Relaxed crystal structures

Cs4VS4 (P42/nmc), relaxed in r2SCAN+rVV10:
{"group": "P4_2/nmc", "origin": 2, "cell": {"a": 9.474, "c": 7.194}, "sites": [["Cs", "8g", 0.25, 0.0321, 0.606], ["V", "2a", 0.75, 0.25, 0.75], ["S", "8g", 0.25, 0.5524, 0.0824]]}

CsVSe2 (I-42d), relaxed in r2SCAN+rVV10:
{"group": "I-42d", "cell": {"a": 7.622, "c": 8.958}, "sites": [["V", "4a", 0, 0, 0], ["Cs", "4b", 0, 0, 0.5], ["Se", "8d", 0.129, 0.25, 0.125]]}

Cs2FeVSe4 (P4222), relaxed in r2SCAN+rVV10:
{"group": "P4_222", "cell": {"a": 5.903, "c": 14.051}, "sites": [["Fe", "2a", 0, 0, 0], ["V", "2d", 0.5, 0, 0], ["Cs", "4o", 0.2587, 0.2587, 0.75], ["Se", "8p", 0.2572, 0.2269, 0.0918]]}

Cs2MnVSe4 (P4222), relaxed in r2SCAN+rVV10:
{"group": "P4_222", "cell": {"a": 6.027, "c": 14.054}, "sites": [["Mn", "2a", 0, 0, 0], ["V", "2d", 0.5, 0, 0], ["Cs", "4o", 0.2562, 0.2562, 0.75], ["Se", "8p", 0.2717, 0.2266, 0.0938]]}

Cs2V2Te2S (Cmmm), relaxed in r2SCAN+rVV10:
{"group": "Cmmm", "cell": {"a": 6.805, "b": 18.638, "c": 6.805}, "sites": [["Cs", "4i", 0, 0.1791, 0], ["Cs", "4j", 0, 0.3214, 0.5], ["V", "8o", 0.2393, 0, 0.2606], ["Te", "4i", 0, 0.4014, 0], ["Te", "4j", 0, 0.0993, 0.5], ["S", "2a", 0, 0, 0], ["S", "2c", 0.5, 0, 0.5]]}

Cs2V2As2S (Cmmm), relaxed in r2SCAN+rVV10:
{"group": "Cmmm", "cell": {"a": 6.441, "b": 18.163, "c": 6.442}, "sites": [["Cs", "4i", 0, 0.1777, 0], ["Cs", "4j", 0, 0.3217, 0.5], ["V", "8o", 0.2359, 0, 0.2642], ["As", "4i", 0, 0.4183, 0], ["As", "4j", 0, 0.091, 0.5], ["S", "2a", 0, 0, 0], ["S", "2c", 0.5, 0, 0.5]]}

CsVSe2 (I4122), relaxed in r2SCAN+rVV10:
{"group": "I4_122", "cell": {"a": 6.862, "c": 25.092}, "sites": [["V", "8c", 0, 0, 0.065], ["Cs", "8c", 0, 0, 0.4263], ["Se", "8e", -0.1853, 0.1853, 0], ["Se", "8f", 0.1163, 0.25, 0.125]]}

CsVS2 (I4122), relaxed in r2SCAN+rVV10:
{"group": "I4_122", "cell": {"a": 6.56, "c": 23.921}, "sites": [["V", "8c", 0, 0, 0.0648], ["Cs", "8c", 0, 0, 0.4244], ["S", "8e", -0.1825, 0.1825, 0], ["S", "8f", 0.105, 0.25, 0.125]]}

Cs2FeVS4 (F222), relaxed in r2SCAN+rVV10:
{"group": "F222", "cell": {"a": 8.792, "b": 9.562, "c": 23.688}, "sites": [["Fe", "8g", 0, 0, 0.0591], ["V", "8h", 0.25, 0.25, 0.1846], ["Cs", "8g", 0, 0, 0.426], ["Cs", "8h", 0.25, 0.25, 0.6664], ["S", "8f", 0, 0.1827, 0], ["S", "8j", 0.4394, 0.25, 0.25], ["S", "16k", 0.1727, 0.0796, 0.131]]}
